Relaxed structures: Pm-3m BaMoO3(111) on P-3m1 Ho2O2Se(0001)

3 cells of BaMoO3(111) on 7 of Ho2O2Se(0001), with [11-2] along [5-4-10]; the film is strained by +1.6% and +1.6% in the plane and −1.1% along its normal. The learned potential PET-MAD placed the film on the substrate, for up to three pairs of terminations. DFT then relaxed up to 6 Å on each side of the interface, with the rest of the substrate held and the rest of the film rigid, and the same atoms of each slab alone.

The interface (15 Ba, 42 Ho, 15 Mo, 87 O and 21 Se atoms), relaxed in r2SCAN+rVV10:
180
Lattice="-1.8948 9.8459 0 -7.5793 -6.5639 0 0 0 44.8" pbc="T T F"
O -7.579 -4.376 7.125
O -5.684 -1.094 7.125
O -1.895 -1.094 7.125
O -7.579 2.188 7.125
O -3.79 2.188 7.125
O -5.684 5.47 7.125
O -1.895 5.47 7.125
Ho -7.581 -2.189 7.7
Ho -3.791 -2.189 7.7
Ho -5.686 1.093 7.7
Ho -1.896 1.093 7.7
Ho -7.581 4.375 7.7
Ho -3.791 4.375 7.7
Ho -1.896 7.657 7.7
Se -5.685 -3.28 9.7
Se -7.58 0.002 9.7
Se -3.79 0.002 9.7
Se -0.001 0.002 9.7
Se -5.685 3.284 9.7
Se -1.895 3.284 9.7
Se -3.79 6.566 9.7
Ho -7.583 -4.377 11.7
Ho -5.689 -1.096 11.7
Ho -1.899 -1.095 11.7
Ho -7.583 2.186 11.7
Ho -3.794 2.186 11.7
Ho -5.689 5.468 11.7
Ho -1.899 5.468 11.7
O -7.579 -2.188 12.281
O -3.79 -2.188 12.281
O -5.684 1.094 12.281
O -1.895 1.094 12.281
O -7.579 4.376 12.281
O -3.79 4.376 12.281
O -1.895 7.658 12.281
O -7.579 -4.376 13.973
O -5.684 -1.094 13.973
O -1.895 -1.094 13.973
O -7.579 2.188 13.973
O -3.79 2.188 13.973
O -5.684 5.47 13.973
O -1.895 5.47 13.973
Ho -7.579 -2.188 14.534
Ho -3.79 -2.188 14.534
Ho -5.684 1.094 14.534
Ho -1.895 1.094 14.534
Ho -7.579 4.376 14.534
Ho -3.79 4.376 14.534
Ho -1.895 7.658 14.534
Se -5.684 -3.282 16.499
Se -7.579 0 16.499
Se -3.79 0 16.499
Se 0 0 16.499
Se -5.684 3.282 16.499
Se -1.895 3.282 16.499
Se -3.79 6.564 16.499
Ho -7.579 -4.376 18.464
Ho -5.684 -1.094 18.464
Ho -1.895 -1.094 18.464
Ho -7.579 2.188 18.464
Ho -3.79 2.188 18.464
Ho -5.684 5.47 18.464
Ho -1.895 5.47 18.464
O -7.579 -2.188 19.026
O -3.79 -2.188 19.026
O -5.684 1.094 19.026
O -1.895 1.094 19.026
O -7.579 4.376 19.026
O -3.79 4.376 19.026
O -1.895 7.658 19.026
O -7.579 -4.376 20.717
O -5.684 -1.094 20.717
O -1.895 -1.094 20.717
O -7.579 2.188 20.717
O -3.79 2.188 20.717
O -5.684 5.47 20.717
O -1.895 5.47 20.717
Ho -7.57 -2.188 21.276
Ho -3.805 -2.195 21.268
Ho -5.682 1.111 21.269
Ho -1.881 1.083 21.269
Ho -7.579 4.376 21.294
Ho -3.793 4.368 21.276
Ho -1.9 7.665 21.276
Se -3.79 -0.002 23.125
Se -7.57 0.068 23.223
Se -1.838 3.24 23.223
Se -3.853 6.536 23.224
Se -5.73 -3.34 23.31
Se -9.4 3.269 23.308
Se -5.71 3.35 23.308
Ho -1.893 5.469 24.929
Ho -5.649 -1.108 25.041
Ho -1.901 -1.058 25.041
Ho -3.815 2.162 25.04
Ho -7.685 -4.466 25.485
Ho -7.446 2.13 25.486
Ho -5.702 5.609 25.489
O -3.733 -2.031 25.715
O -5.575 0.965 25.713
O -2.057 1.062 25.711
O -7.718 -1.977 25.941
O -7.572 4.369 25.884
O -3.543 4.392 25.935
O -1.999 7.439 25.936
Mo -6.56 -2.207 27.633
Mo -4.296 3.498 27.632
Mo -2.392 8.539 27.631
O -7.608 -3.867 27.738
O -8.011 1.885 27.761
O -5.202 5.238 27.761
Ba -3.781 -0.003 28.147
O -6.536 -0.424 28.27
O -2.763 2.595 28.271
O -3.945 7.667 28.266
O -4.99 -2.667 28.549
O -0.882 0.283 28.549
O -5.479 2.367 28.545
Ba -7.573 4.37 28.546
Ba -1.885 5.469 28.562
Mo -6.817 1.149 29.445
Mo -5.162 6.637 29.445
Mo -1.263 2.051 29.451
O -8.213 0.017 30.609
O -1.544 3.824 30.615
O -3.471 5.993 30.614
O -7.248 -4.907 30.682
O -3.449 -1.623 30.664
O -5.346 0.52 30.666
O -2.539 1.094 30.665
O -7.27 2.722 30.68
O -6.289 5.455 30.68
Ba -6.342 -2.153 30.842
Ba -4.36 3.297 30.84
Ba -2.526 8.695 30.841
Mo -3.779 -0.002 31.787
Mo -7.569 4.372 31.861
Mo -1.882 5.467 31.853
O -5.99 -3.833 32.991
O -7.886 -1.64 32.993
O -5.039 -1.098 32.991
O -2.201 -0.546 32.993
Ba -6.936 1.092 32.992
O -4.095 1.637 32.991
Ba -1.252 2.186 32.992
O -8.829 3.278 32.991
O -5.991 3.83 32.993
O -3.144 4.372 32.991
Ba -5.041 6.562 32.992
O -2.2 7.107 32.991
Mo -6.306 -2.189 34.106
Mo -4.411 3.281 34.106
Mo -2.517 8.751 34.106
O -7.549 -3.264 35.259
O -4.748 -2.731 35.261
O -6.614 -0.575 35.26
O -0.93 0.519 35.26
O -8.538 1.645 35.261
O -5.655 2.206 35.259
O -2.853 2.739 35.261
O -4.719 4.895 35.26
O -3.76 7.676 35.259
Ba -3.78 -0.002 35.369
Ba -7.57 4.374 35.369
Ba -1.886 5.468 35.369
Mo -6.941 1.094 36.593
Mo -1.257 2.188 36.593
Mo -5.046 6.563 36.593
O -7.341 -4.889 37.449
O -5.446 0.581 37.449
O -3.551 6.051 37.449
O -3.449 -1.734 37.456
O -8.128 0.054 37.454
O -2.443 1.149 37.454
O -7.239 2.642 37.456
O -1.554 3.736 37.456
O -6.233 5.524 37.454
Ba -6.306 -2.188 37.569
Ba -4.412 3.282 37.569
Ba -2.517 8.752 37.569

The strained slab of Pm-3m BaMoO3(111) alone (15 Ba, 15 Mo and 45 O atoms), relaxed in r2SCAN+rVV10:
75
Lattice="-1.8948 9.8459 0 -7.5793 -6.5639 0 0 0 23.04" pbc="T T F"
Mo -6.306 -2.201 6.571
Mo -4.411 3.269 6.571
Mo -2.516 8.739 6.571
O -7.632 -3.336 7.149
O -4.658 -2.771 7.148
O -8.448 1.605 7.148
O -5.737 2.134 7.149
O -2.764 2.699 7.148
O -3.842 7.604 7.149
O -6.646 -0.489 7.15
O -0.962 0.605 7.15
O -4.752 4.981 7.15
Ba -3.781 -0.012 7.396
Ba -7.571 4.364 7.396
Ba -1.887 5.458 7.396
Mo -6.937 1.081 8.389
Mo -1.253 2.175 8.389
Mo -5.042 6.551 8.389
O -7.221 -4.948 9.55
O -3.464 -1.632 9.552
O -8.216 -0.029 9.552
O -5.326 0.522 9.55
O -2.531 1.065 9.552
O -7.254 2.744 9.552
O -1.569 3.838 9.552
O -6.321 5.441 9.552
O -3.431 5.992 9.55
Ba -6.3 -2.203 9.722
Ba -4.405 3.267 9.722
Ba -2.51 8.737 9.722
Mo -3.773 -0.015 10.77
Mo -7.563 4.361 10.77
Mo -1.878 5.455 10.77
O -5.984 -3.846 11.901
O -7.88 -1.653 11.903
O -5.033 -1.111 11.901
O -2.195 -0.559 11.903
Ba -6.93 1.079 11.902
O -4.089 1.624 11.901
Ba -1.246 2.173 11.902
O -8.823 3.265 11.901
O -5.985 3.817 11.903
O -3.139 4.359 11.901
Ba -5.035 6.549 11.902
O -2.194 7.094 11.901
Mo -6.3 -2.202 13.016
Mo -4.406 3.268 13.016
Mo -2.511 8.738 13.016
O -7.544 -3.276 14.169
O -4.742 -2.743 14.171
O -6.608 -0.588 14.17
O -0.924 0.506 14.17
O -8.532 1.632 14.171
O -5.649 2.194 14.169
O -2.847 2.726 14.171
O -4.713 4.882 14.17
O -3.754 7.664 14.169
Ba -3.775 -0.014 14.28
Ba -7.564 4.362 14.28
Ba -1.88 5.456 14.28
Mo -6.936 1.081 15.503
Mo -1.251 2.175 15.503
Mo -5.041 6.551 15.503
O -7.335 -4.901 16.359
O -3.443 -1.747 16.366
O -8.122 0.042 16.364
O -5.44 0.568 16.359
O -2.438 1.136 16.364
O -7.233 2.629 16.366
O -1.548 3.723 16.366
O -6.227 5.512 16.364
O -3.545 6.038 16.359
Ba -6.301 -2.2 16.479
Ba -4.406 3.27 16.479
Ba -2.511 8.74 16.479

The interface (15 Ba, 42 Ho, 15 Mo, 87 O and 21 Se atoms), relaxed in r2SCAN+rVV10:
180
Lattice="-1.8948 9.8459 0 -7.5793 -6.5639 0 0 0 44.8" pbc="T T F"
O -7.579 -4.376 6.81
O -5.684 -1.094 6.81
O -1.895 -1.094 6.81
O -7.579 2.188 6.81
O -3.79 2.188 6.81
O -5.684 5.47 6.81
O -1.895 5.47 6.81
Ho -7.581 -2.189 7.385
Ho -3.791 -2.189 7.385
Ho -5.686 1.093 7.385
Ho -1.896 1.093 7.385
Ho -7.581 4.375 7.385
Ho -3.791 4.375 7.385
Ho -1.896 7.657 7.385
Se -5.685 -3.28 9.385
Se -7.58 0.002 9.385
Se -3.79 0.002 9.385
Se -0.001 0.002 9.385
Se -5.685 3.284 9.385
Se -1.895 3.284 9.385
Se -3.79 6.566 9.385
Ho -7.583 -4.377 11.385
Ho -5.689 -1.096 11.385
Ho -1.899 -1.095 11.385
Ho -7.583 2.186 11.385
Ho -3.794 2.186 11.385
Ho -5.689 5.468 11.385
Ho -1.899 5.468 11.385
O -7.579 -2.188 11.966
O -3.79 -2.188 11.966
O -5.684 1.094 11.966
O -1.895 1.094 11.966
O -7.579 4.376 11.966
O -3.79 4.376 11.966
O -1.895 7.658 11.966
O -7.579 -4.376 13.658
O -5.684 -1.094 13.658
O -1.895 -1.094 13.658
O -7.579 2.188 13.658
O -3.79 2.188 13.658
O -5.684 5.47 13.658
O -1.895 5.47 13.658
Ho -7.579 -2.188 14.22
Ho -3.79 -2.188 14.22
Ho -5.684 1.094 14.22
Ho -1.895 1.094 14.22
Ho -7.579 4.376 14.22
Ho -3.79 4.376 14.22
Ho -1.895 7.658 14.22
Se -5.684 -3.282 16.184
Se -7.579 0 16.184
Se -3.79 0 16.184
Se 0 0 16.184
Se -5.684 3.282 16.184
Se -1.895 3.282 16.184
Se -3.79 6.564 16.184
Ho -7.579 -4.376 18.149
Ho -5.684 -1.094 18.149
Ho -1.895 -1.094 18.149
Ho -7.579 2.188 18.149
Ho -3.79 2.188 18.149
Ho -5.684 5.47 18.149
Ho -1.895 5.47 18.149
O -7.579 -2.188 18.71
O -3.79 -2.188 18.71
O -5.684 1.094 18.71
O -1.895 1.094 18.71
O -7.579 4.376 18.71
O -3.79 4.376 18.71
O -1.895 7.658 18.71
O -7.579 -4.376 20.402
O -5.684 -1.094 20.402
O -1.895 -1.094 20.402
O -7.579 2.188 20.402
O -3.79 2.188 20.402
O -5.684 5.47 20.402
O -1.895 5.47 20.402
Ho -7.59 -2.186 20.959
Ho -3.776 -2.179 20.968
Ho -5.684 1.078 20.968
Ho -1.91 1.102 20.968
Ho -7.579 4.376 20.954
Ho -3.783 4.384 20.959
Ho -1.891 7.647 20.959
Se -5.655 -3.207 22.882
Se -7.559 -0.042 22.921
Se -0.078 -0.013 22.88
Se -5.634 3.22 22.883
Se -1.941 3.287 22.921
Se -3.763 6.602 22.921
Se -3.791 0.001 23.126
Ho -7.516 -4.344 24.653
Ho -7.639 2.227 24.656
Ho -5.69 5.397 24.657
Ho -1.894 5.469 24.872
Ho -5.641 -1.169 25.207
Ho -1.851 -1.021 25.185
Ho -3.874 2.188 25.222
O -7.58 4.375 25.248
O -7.593 -2.25 25.44
O -3.833 4.42 25.441
O -1.839 7.675 25.434
O -3.692 -2.346 25.554
O -5.87 1.091 25.557
O -1.8 1.252 25.554
O -5.322 -1.13 27.744
O -3.988 1.911 27.735
O -2.031 -0.761 27.757
Ba -6.996 1.111 27.947
Ba -1.206 2.232 27.942
Ba -5.019 6.511 27.941
O -6.033 -3.725 28.085
O -8.894 3.191 28.083
O -5.875 3.826 28.084
O -7.889 -1.692 28.22
O -3.185 4.413 28.216
O -2.149 7.137 28.215
Mo -6.321 -2.164 28.919
Mo -4.379 3.294 28.918
Mo -2.526 8.729 28.919
Ba -3.776 0.004 29.969
Ba -7.566 4.378 30.117
O -4.71 -2.653 30.192
O -6.557 -0.527 30.243
O -1.007 0.519 30.192
O -5.606 2.138 30.191
O -2.842 2.678 30.239
Ba -1.882 5.475 30.227
O -3.817 7.704 30.244
O -7.573 -3.335 30.318
O -8.462 1.663 30.317
O -4.763 4.959 30.317
Mo -6.899 1.097 31.4
Mo -1.269 2.162 31.398
Mo -5.06 6.599 31.399
O -7.258 -4.959 32.539
Ba -6.308 -2.186 32.489
O -3.473 -1.628 32.517
O -8.18 -0.006 32.543
O -5.343 0.558 32.523
O -2.514 1.082 32.517
O -7.211 2.753 32.534
Ba -4.41 3.289 32.487
O -1.587 3.826 32.543
O -6.34 5.499 32.533
O -3.462 6.04 32.548
Ba -2.511 8.754 32.487
Mo -3.776 0.003 33.657
Mo -7.566 4.379 33.657
Mo -1.881 5.473 33.657
Ba -6.934 1.098 34.709
Ba -1.25 2.192 34.709
Ba -5.04 6.568 34.709
O -5.982 -3.837 34.858
O -7.893 -1.635 34.855
O -5.029 -1.083 34.856
O -2.208 -0.541 34.855
O -4.088 1.633 34.858
O -8.819 3.293 34.856
O -5.998 3.835 34.855
O -3.134 4.387 34.856
O -2.193 7.103 34.858
Mo -6.303 -2.183 36.044
Mo -4.409 3.287 36.044
Mo -2.514 8.757 36.044
Ba -3.776 0.005 36.989
Ba -7.565 4.38 36.989
Ba -1.881 5.474 36.989
O -7.494 -3.218 37.29
O -4.805 -2.702 37.287
O -6.599 -0.62 37.28
O -0.914 0.474 37.28
O -8.594 1.674 37.287
O -5.599 2.252 37.29
O -2.91 2.768 37.287
O -4.704 4.85 37.28
O -3.705 7.722 37.29
Mo -6.932 1.104 37.85
Mo -1.248 2.198 37.85
Mo -5.037 6.574 37.85

The strained slab of Pm-3m BaMoO3(111) alone (15 Ba, 15 Mo and 45 O atoms), relaxed in r2SCAN+rVV10:
75
Lattice="-1.8948 9.8459 0 -7.5793 -6.5639 0 0 0 23.04" pbc="T T F"
Ba -6.931 1.098 6.569
Ba -1.247 2.192 6.569
Ba -5.037 6.567 6.569
O -6.004 -3.729 6.684
O -7.786 -1.669 6.685
O -5.111 -1.156 6.684
O -2.101 -0.575 6.685
O -4.109 1.741 6.684
O -8.901 3.22 6.684
O -5.891 3.801 6.685
O -3.216 4.314 6.684
O -2.215 7.211 6.684
Mo -6.3 -2.185 7.567
Mo -4.405 3.285 7.567
Mo -2.51 8.755 7.567
Ba -3.774 0.004 8.749
Ba -7.564 4.379 8.749
Ba -1.879 5.473 8.749
O -7.577 -3.292 8.881
O -4.705 -2.738 8.881
O -6.618 -0.525 8.881
O -0.934 0.569 8.881
O -8.495 1.638 8.881
O -5.683 2.178 8.881
O -2.81 2.732 8.881
O -4.723 4.945 8.881
O -3.788 7.648 8.881
Mo -6.934 1.098 10.047
Mo -1.25 2.192 10.047
Mo -5.039 6.568 10.047
Ba -6.304 -2.184 11.125
Ba -4.409 3.286 11.125
Ba -2.514 8.756 11.125
O -7.247 -4.92 11.17
O -3.462 -1.632 11.164
O -8.201 0.001 11.164
O -5.352 0.55 11.17
O -2.516 1.095 11.164
O -7.251 2.744 11.164
O -1.567 3.838 11.164
O -6.306 5.471 11.164
O -3.457 6.02 11.17
Mo -3.775 0.003 12.291
Mo -7.565 4.379 12.291
Mo -1.88 5.473 12.291
Ba -6.934 1.098 13.343
Ba -1.249 2.192 13.343
Ba -5.039 6.568 13.343
O -5.981 -3.837 13.492
O -7.892 -1.635 13.489
O -5.028 -1.083 13.49
O -2.207 -0.541 13.489
O -4.087 1.633 13.492
O -8.818 3.293 13.49
O -5.997 3.835 13.489
O -3.133 4.387 13.49
O -2.192 7.103 13.492
Mo -6.302 -2.183 14.678
Mo -4.408 3.287 14.678
Mo -2.513 8.757 14.678
Ba -3.775 0.005 15.623
Ba -7.564 4.381 15.623
Ba -1.88 5.475 15.623
O -7.493 -3.218 15.924
O -4.804 -2.701 15.921
O -6.598 -0.62 15.914
O -0.913 0.474 15.914
O -8.593 1.674 15.921
O -5.598 2.252 15.924
O -2.909 2.769 15.921
O -4.703 4.85 15.914
O -3.704 7.722 15.924
Mo -6.931 1.105 16.484
Mo -1.247 2.199 16.484
Mo -5.037 6.574 16.484
